Relaxed crystal structures

Rb2FeAuF6 (Fm-3m), relaxed in r2SCAN+U:
{"group": "Fm-3m", "cell": {"a": 8.748}, "sites": [["Rb", "8c", 0.25, 0.25, 0.25], ["Au", "4a", 0, 0, 0], ["Fe", "4b", 0.5, 0.5, 0.5], ["F", "24e", 0.2782, 0, 0]]}

K2CuFeF6 (I4/mmm), relaxed in r2SCAN+U:
{"group": "I4/mmm", "cell": {"a": 5.683, "c": 8.476}, "sites": [["K", "4d", 0, 0.5, 0.25], ["Cu", "2a", 0, 0, 0], ["Fe", "2b", 0, 0, 0.5], ["F", "4e", 0, 0, 0.2694], ["F", "8h", 0.2386, 0.2386, 0]]}

Na3FeF6 (Fm-3m), relaxed in r2SCAN+U:
{"group": "Fm-3m", "cell": {"a": 8.126}, "sites": [["Na", "8c", 0.25, 0.25, 0.25], ["Na", "4a", 0, 0, 0], ["Fe", "4b", 0.5, 0.5, 0.5], ["F", "24e", 0.2636, 0, 0]]}

Na2FeAuF6 (I4/mmm), relaxed in r2SCAN+U:
{"group": "I4/mmm", "cell": {"a": 6.373, "c": 8.041}, "sites": [["Na", "4d", 0, 0.5, 0.25], ["Fe", "2a", 0, 0, 0], ["Au", "2b", 0, 0, 0.5], ["F", "4e", 0, 0, 0.2428], ["F", "8h", 0.212, 0.212, 0]]}

Na2AgFeF6 (Fm-3m), relaxed in r2SCAN+U:
{"group": "Fm-3m", "cell": {"a": 8.487}, "sites": [["Na", "8c", 0.25, 0.25, 0.25], ["Ag", "4a", 0, 0, 0], ["Fe", "4b", 0.5, 0.5, 0.5], ["F", "24e", 0.2731, 0, 0]]}

LiAg2FeF6 (Fm-3m), relaxed in r2SCAN+U:
{"group": "Fm-3m", "cell": {"a": 7.789}, "sites": [["Ag", "8c", 0.25, 0.25, 0.25], ["Li", "4a", 0, 0, 0], ["Fe", "4b", 0.5, 0.5, 0.5], ["F", "24e", 0.2524, 0, 0]]}

K2FeAuF6 (Fm-3m), relaxed in r2SCAN+U:
{"group": "Fm-3m", "cell": {"a": 8.672}, "sites": [["K", "8c", 0.25, 0.25, 0.25], ["Au", "4a", 0, 0, 0], ["Fe", "4b", 0.5, 0.5, 0.5], ["F", "24e", 0.277, 0, 0]]}
